Relaxed structures: AgMg(110) on TiN(110) (rock salt structure)

The metal film is strained to fit the substrate, and the learned potential PET-MAD placed it. DFT then relaxed the substrate's upper half and the film's two nearest planes, with the rest of the film rigid.

The strained film alone (12 Ag and 12 Mg atoms), relaxed in r2SCAN+rVV10:
24
Lattice="5.9753 0 0 0 8.4503 0 0 0 27.3744" pbc="T T F"
Mg 0.458 6.171 14.736
Mg 5.317 3.037 15.002
Mg 3.438 5.853 15.019
Ag 4.327 0.213 15.116
Ag 2.313 3.175 15.087
Ag 1.331 0.449 15.163
Mg 3.248 1.694 17.229
Ag 2.311 7.284 17.23
Ag 0.249 1.779 17.322
Mg 1.305 4.54 17.273
Ag 4.312 4.505 17.293
Mg 5.302 7.365 17.32
Mg 1.326 0.305 19.47
Ag 4.314 0.305 19.47
Ag 2.322 3.122 19.47
Mg 5.31 3.122 19.47
Ag 0.33 5.939 19.47
Mg 3.318 5.939 19.47
Ag 0.33 1.714 21.794
Mg 3.318 1.714 21.794
Mg 1.326 4.53 21.794
Ag 4.314 4.53 21.794
Ag 2.322 7.347 21.794
Mg 5.31 7.347 21.794

The substrate's slab alone (24 N and 24 Ti atoms), relaxed in r2SCAN+rVV10:
48
Lattice="5.9753 0 0 0 8.4503 0 0 0 27.3744" pbc="T T F"
N 1.494 0.001 5.5
N 4.481 0.001 5.5
N 1.494 4.226 5.5
N 4.481 4.226 5.5
Ti 1.494 2.112 5.639
Ti 4.481 2.112 5.639
Ti 1.494 6.337 5.639
Ti 4.481 6.337 5.639
Ti 2.987 0 6.859
Ti 5.974 0 6.859
N 0 2.112 6.949
N 2.987 2.112 6.949
Ti 2.987 4.225 6.859
Ti 5.974 4.225 6.859
N 0 6.338 6.949
N 2.987 6.338 6.949
N 1.494 0 8.447
N 4.481 0 8.447
Ti 1.494 2.113 8.447
Ti 4.481 2.113 8.447
N 1.494 4.225 8.447
N 4.481 4.225 8.447
Ti 1.494 6.338 8.447
Ti 4.481 6.338 8.447
N 0 2.112 9.949
N 2.988 2.112 9.949
N 0 6.337 9.949
N 2.988 6.337 9.949
Ti 0 0 9.975
Ti 2.988 0 9.975
Ti 0 4.225 9.975
Ti 2.988 4.225 9.975
N 1.494 -0.001 11.459
N 4.481 -0.001 11.459
Ti 1.494 2.112 11.548
Ti 4.481 2.112 11.548
N 1.494 4.224 11.459
N 4.481 4.224 11.459
Ti 1.494 6.337 11.548
Ti 4.481 6.337 11.548
Ti 0 -0.001 12.772
Ti 2.988 -0.001 12.772
Ti 0 4.224 12.772
Ti 2.988 4.224 12.772
N 0 2.112 12.905
N 2.988 2.112 12.905
N 0 6.337 12.905
N 2.988 6.337 12.905

The strained film alone (12 Ag and 12 Mg atoms), relaxed in r2SCAN+rVV10:
24
Lattice="5.9753 0 0 0 8.4503 0 0 0 27.3744" pbc="T T F"
Mg 5.242 0.861 15.179
Mg 3.25 3.678 15.179
Mg 1.258 6.494 15.179
Ag 2.254 0.861 15.295
Ag 0.262 3.677 15.295
Ag 4.246 6.494 15.295
Mg 1.257 2.268 17.436
Ag 4.244 2.268 17.417
Ag 2.252 5.085 17.417
Mg 5.24 5.085 17.436
Ag 0.26 7.901 17.417
Mg 3.248 7.901 17.436
Ag 2.252 0.86 19.619
Mg 5.24 0.86 19.619
Ag 0.261 3.677 19.619
Mg 3.248 3.676 19.619
Mg 1.257 6.493 19.619
Ag 4.244 6.493 19.619
Mg 1.257 2.268 21.944
Ag 4.244 2.268 21.944
Ag 2.252 5.085 21.944
Mg 5.24 5.085 21.944
Ag 0.261 7.902 21.944
Mg 3.248 7.902 21.944
